Relaxed structures: amorphous Ti71Al29 oxide

A learned potential made each cell by melting and quenching, and DFT then relaxed it at 0 K.

A cell of the glass, with its volume free (Al10O65Ti25), relaxed in r2SCAN+rVV10:
100
Lattice="10.3106 0 0 0 10.3106 0 0 0 10.3106" pbc="T T T"
O 2.294 3.748 0.136
Ti 8.033 6.046 0.21
Ti 5.786 9.636 0.33
O 7.887 3.995 0.486
Ti 1.45 5.403 0.501
Al 9.77 8.137 0.536
O 9.749 9.895 0.547
O 10.132 2.566 0.6
O 9.843 5.417 0.642
O 1.857 1.019 0.686
O 6.199 5.857 0.786
Ti 6.032 3.954 1.108
O 2.765 8.76 1.235
O 5.336 8.221 1.417
O 8.332 7.394 1.509
Ti 4.454 6.446 1.609
Ti 1.75 2.551 1.726
Al 9.371 3.888 1.663
O 4.495 4.642 2.017
O 2.468 6.249 2.009
O 6.474 10.307 1.982
O 0.299 7.834 2.124
O 0.939 4.319 2.162
O 8.521 2.536 2.512
O 5.905 2.644 2.465
O 3.279 2.392 2.625
Al 1.833 8.474 2.715
O 8.509 5.163 2.99
Al 9.305 6.918 3.008
Ti 7.333 1.446 3.099
O 0.685 2.169 3.2
Ti 5.52 8.983 3.214
Al 1.776 5.357 3.38
O 4.718 7.007 3.411
Ti 4.424 3.359 3.632
O 1.365 9.914 3.669
O 8.752 0.195 3.82
O 3.947 9.577 3.752
O 0.306 6.062 4.007
Ti 0.189 0.799 4.143
O 5.904 4.741 4.212
O 2.18 7.684 4.345
O 2.921 4.493 4.392
O 6.663 8.039 4.398
O 6.333 0.154 4.53
O 9.195 8.019 4.546
Ti 7.94 4.405 4.62
O 7.318 2.571 4.738
Ti 5.617 6.351 4.962
O 4.717 2.369 5.146
Ti 7.863 9.348 5.124
O 9.462 3.96 5.374
Ti 0.534 7.308 5.368
Ti 3.098 9.163 5.386
O 7.421 5.873 5.847
Ti 6.203 1.605 5.892
O 0.292 1.324 5.96
O 4.309 5.932 6.134
Al 2.833 4.811 6.181
O 2.81 0.435 6.302
O 8.01 0.615 6.337
O 4.521 8.603 6.288
O 1.517 6.046 6.357
O 1.145 8.872 6.399
Al 0.061 3.011 6.516
O 1.72 3.509 6.761
O 9.679 6.934 6.989
O 7.469 8.653 6.958
Ti 1.296 0.215 7.235
O 6.448 2.877 7.379
O 5.71 0.413 7.485
Ti 7.86 6.74 7.526
Al 5.634 8.851 7.733
O 9.289 3.071 7.931
O 3.519 4.663 7.965
O 5.937 7.009 7.951
O 2.689 7.313 8.04
Ti 8.002 0.089 8.106
Ti 0.866 6.643 8.107
Ti 4.205 6.303 8.238
O 9.775 0.065 8.327
O 3.632 2.221 8.485
Al 2.212 3.478 8.543
O 1.311 1.792 8.649
O 7.695 5.254 8.628
Ti 5.376 1.895 8.716
Ti 7.797 3.353 8.767
O 1.048 5.034 8.839
O 2.169 9.812 8.889
O 4.542 8.718 9.216
O 7.475 1.512 9.283
O 6.944 9.291 9.316
O 8.763 7.347 9.371
Al 2.909 0.976 9.569
O 5.636 3.42 9.78
Ti 2.823 8.296 9.831
O 0.996 7.396 9.927
Ti 0.111 1.019 10.057
O 3.609 6.387 10.136
O 4.649 0.757 10.168

A cell of the glass, with its volume free (Al10O65Ti25), relaxed in r2SCAN+rVV10:
100
Lattice="10.3753 0 0 0 10.3753 0 0 0 10.3753" pbc="T T T"
O 5.339 8.084 0.143
Ti 0.205 9.454 0.093
Ti 4.464 3.095 0.451
O 0.949 5.006 0.516
O 8.482 2.092 0.79
Ti 6.561 6.94 0.82
Ti 3.492 8.333 0.902
O 1.76 8.862 1.12
Ti 7.461 3.775 1.178
O 6.779 0.256 1.304
O 3.098 4.086 1.277
O 10.068 7.613 1.348
O 4.183 1.598 1.406
O 2.826 6.587 1.615
O 9.646 10.367 1.639
O 7.881 5.607 1.843
O 0.656 2.864 1.918
O 7.666 8.031 1.938
O 5.643 3.972 2.062
Al 1.269 7.343 2.122
Ti 5.219 0.439 2.324
Ti 9.582 1.888 2.299
Ti 1.587 4.321 2.502
O 4.262 9.189 2.48
Ti 8.081 9.725 2.463
Ti 9.018 6.729 2.61
O 5.467 6.759 2.576
O 0.495 5.806 2.847
O 8.415 3.387 2.929
Ti 5.035 5.111 3.375
O 8.429 0.904 3.627
O 1.697 8.088 3.624
O 5.519 1.62 3.716
O 6.445 9.657 3.709
O 3.331 4.62 3.778
O 0.58 1.074 3.856
Ti 5.044 8.182 3.952
O 9.062 8.733 4.006
O 1.278 3.67 4.3
O 8.704 5.977 4.352
Al 8.105 4.168 4.526
O 6.302 4.691 4.722
O 4.11 6.793 4.72
Ti 6.841 1.035 4.775
Ti 9.987 10.343 4.935
O 3.867 9.186 5.149
Ti 1.44 2.124 5.286
Ti 2.162 8.119 5.288
O 2.998 1.325 5.448
Al 2.487 4.797 5.404
O 6.313 7.625 5.37
O 7.406 2.664 5.566
O 1.303 6.134 5.556
Ti 8.025 8.262 5.629
Al 9.951 5.848 5.678
O 0.886 9.358 5.795
O 9.337 4.194 5.9
O 8.235 10.236 5.871
Al 4.08 0.203 6.243
O 10.231 1.511 6.205
O 5.863 0.406 6.289
O 4.017 5.012 6.529
O 9.376 7.356 6.454
O 2.056 3.471 6.642
Ti 6.073 4.004 6.578
Ti 4.841 6.896 6.633
O 2.918 7.47 6.954
Ti 9.055 2.646 7.231
O 4.928 2.788 7.25
O 6.23 5.733 7.419
Al 7.188 0.035 7.51
O 7.653 8.677 7.482
O 7.499 3.774 7.805
O 5.197 8.117 7.807
Ti 3.422 3.611 7.904
O 3.616 10.279 7.894
O 8.159 1.348 8.28
Al 1.919 7.19 8.324
O 10.282 3.163 8.416
O 9.309 5.881 8.352
Ti 8.998 7.912 8.532
O 1.661 5.433 8.593
Ti 7.438 5.334 8.922
O 0.517 8.079 8.892
O 6.256 0.054 9.049
Al 4.92 9.298 9.062
Al 2.767 0.618 9.272
O 3.253 2.307 9.331
Ti 10.325 4.708 9.347
O 4.037 4.607 9.384
O 8.917 9.388 9.639
O 1.089 0.368 9.653
O 7.699 7.11 9.678
O 3.052 7.276 9.663
Al 7.286 1.179 10.027
O 8.619 4.375 10.166
O 6.262 2.667 10.333
Ti 2.684 5.509 10.35
O 3.737 9.908 10.279
O 6.272 5.257 10.368

A cell of the glass, with its volume free (Al10O65Ti25), relaxed in r2SCAN+rVV10:
100
Lattice="10.5768 0 0 0 10.5768 0 0 0 10.5768" pbc="T T T"
Ti 0.424 5.579 0.076
O 3.414 8.568 0.368
O 8.887 0.184 0.502
O 1.602 4.33 0.543
O 8.161 3.005 0.846
O 7.326 8.439 0.758
O 0.71 9.882 0.77
O 5.804 0.235 0.854
Ti 7.462 1.29 1.049
Ti 3.399 4.565 1.214
O 0.476 7.066 1.239
O 0.363 2.06 1.256
O 9.635 4.827 1.34
Ti 4.391 1.435 1.477
Ti 2.5 9.135 1.77
O 2.927 0.33 2.001
O 3.128 2.855 1.993
O 2.97 6.13 2.024
Ti 9.938 0.136 2.109
Ti 9.416 3.347 2.333
O 5.034 4.731 2.439
O 5.967 2.127 2.455
Ti 7.364 8.267 2.537
Al 1.619 2.014 2.636
O 8.614 6.768 2.631
O 8.603 1.373 2.703
O 5.947 7.138 2.654
O 9.266 9.15 2.738
Ti 10.408 7.566 2.796
O 6.728 9.923 3.078
Ti 4.324 6.644 3.159
O 3.776 8.544 3.217
O 8.072 4.184 3.33
O 1.197 8.735 3.276
O 0.555 0.644 3.449
O 0.382 3.285 3.45
Ti 6.139 3.715 3.486
Ti 6.694 0.646 4.328
O 2.354 2.049 4.301
Ti 8.271 6.012 4.306
O 10.402 6.378 4.289
O 4.748 0.557 4.6
O 7.554 7.636 4.728
Al 4.074 9.481 4.707
O 4.706 3.448 4.837
O 7.019 2.413 4.888
O 6.641 5.082 4.925
O 4.16 6.109 4.915
Ti 0.902 10.015 4.954
Al 3.827 1.977 5.205
Ti 0.785 2.691 5.212
O 2.538 9.647 5.495
O 9.524 2.584 5.655
O 10.222 8.996 5.733
O 7.065 10.234 5.707
O 4.965 8.41 5.845
Al 5.164 4.798 5.914
O 8.99 5.188 5.916
Ti 7.941 3.608 6.02
Ti 0.331 5.896 5.992
Al 6.736 8.536 6.006
O 1.055 4.233 6.12
O 0.628 0.976 6.193
O 1.964 6.854 6.338
Al 3.767 7.1 6.459
O 3.133 1.997 6.774
O 6.302 3.994 7.131
O 4.518 5.699 7.31
Ti 9.748 1.46 7.364
O 10.323 6.959 7.441
O 7.661 7.969 7.403
Ti 9.388 8.642 7.407
O 8.962 10.521 7.478
O 8.306 2.699 7.664
O 3.389 7.959 8.036
O 5.336 1.757 8.137
Ti 1.524 7.641 8.096
O 0.707 9.259 8.427
Ti 3.388 1.617 8.497
Al 6.739 2.783 8.479
Ti 5.375 5.312 8.985
O 3.777 10.431 9.034
O 6.009 9.297 9.112
O 10.401 1.356 9.177
O 2.066 2.502 9.245
O 1.436 6.475 9.408
Al 4.331 8.608 9.382
O 9.084 8.769 9.358
Ti 5.626 0.441 9.546
O 5.578 6.99 9.524
O 10.071 4.117 9.634
O 6.798 4.198 9.593
O 7.166 1.496 9.733
Ti 7.475 7.8 9.677
Ti 10.288 10.151 9.837
O 8.31 6.242 9.985
O 4.127 4.772 10.132
Al 0.615 2.766 10.163
O 4.364 1.955 10.402
Al 8.428 4.496 10.387

A cell of the glass, with its volume free (Al10O63Ti24), relaxed in r2SCAN+rVV10:
97
Lattice="10.1237 0 0 0 10.1237 0 0 0 10.1237" pbc="T T T"
O 0.359 1.935 0.054
O 8.413 7.131 0.159
Al 8.359 8.871 0.44
O 0.889 6.288 0.588
O 4.285 4.798 0.736
O 5.701 7.514 0.878
Ti 4.781 0.964 0.988
O 3.163 1.7 1.102
O 7.939 2.06 1.083
Ti 1.536 8.055 1.084
O 9.096 4.444 1.154
O 1.918 3.775 1.418
O 9.941 8.592 1.601
Ti 6.908 3.733 1.689
Ti 4.813 6.333 1.751
O 7.622 9.798 1.822
O 5.39 2.691 1.925
Ti 0.526 4.903 1.931
O 3.115 7.257 2.002
Ti 3.592 3.553 2.24
O 2.296 9.55 2.194
O 6.438 5.327 2.496
O 4.971 9.866 2.479
O 0.071 1.347 2.673
Ti 8.391 1.333 2.678
Al 3.714 8.633 2.983
O 0.285 6.392 3.063
Ti 6.557 9.044 3.212
O 7.666 2.965 3.307
O 7.827 7.636 3.298
Al 9.582 7.953 3.291
Ti 1.524 0.651 3.419
O 5.286 7.464 3.44
O 3.133 1.988 3.512
O 3.69 4.821 3.453
O 0.454 4.004 3.635
O 7.709 0.219 4.099
Al 6.784 6.296 4.079
O 0.55 9.189 4.086
O 8.306 5.124 4.62
O 3.082 8.854 4.622
Ti 0.078 5.333 4.735
O 1.342 1.393 5.137
O 5.749 2.231 5.086
Ti 7.177 3.659 5.143
O 5.829 5 5.098
O 1.919 6.36 5.126
O 5.661 9.465 5.086
Ti 3.843 2.105 5.214
O 9.713 7.289 5.198
Ti 3.587 5.501 5.533
Ti 1.408 8.189 5.489
O 8.409 2.136 5.633
Ti 6.771 0.648 5.69
O 7.103 7.182 5.721
O 3.414 3.642 5.918
Ti 0.074 2.335 6.011
O 4.608 6.892 6.088
Al 4.232 8.731 6.084
O 0.542 4.179 6.284
O 3.775 0.719 6.411
Ti 8.585 7.855 6.592
O 7.843 9.633 6.816
O 0.215 8.94 6.916
O 7.274 4.061 6.999
O 2.587 8.436 6.956
Ti 6.388 5.908 7.054
O 2.845 5.65 7.391
O 6.156 1.237 7.479
O 0.268 1.526 7.548
O 8.468 6.471 7.699
O 4.921 9.037 7.736
Al 1.269 4.775 7.812
O 5.127 4.468 8.04
Ti 4.349 0.604 8.218
O 0.777 6.491 8.208
Al 2.368 7.32 8.302
Ti 0.73 10.014 8.327
Al 7.649 0.297 8.402
Ti 6.337 3.107 8.428
O 6.108 6.837 8.441
O 8.053 2.02 8.634
O 2.463 0.974 8.727
O 9.88 4.252 8.808
O 2.421 3.915 8.954
Al 3.837 5.143 9.057
O 9.269 9.798 9.235
O 5.052 1.991 9.444
Ti 9.474 6.075 9.413
O 3.717 6.939 9.363
Al 5.355 8.2 9.351
O 1.613 8.639 9.484
O 6.892 9.301 9.506
Ti 9.003 2.971 9.84
Ti 2.054 2.377 9.91
O 7.059 3.976 9.896
O 4.376 9.727 9.979
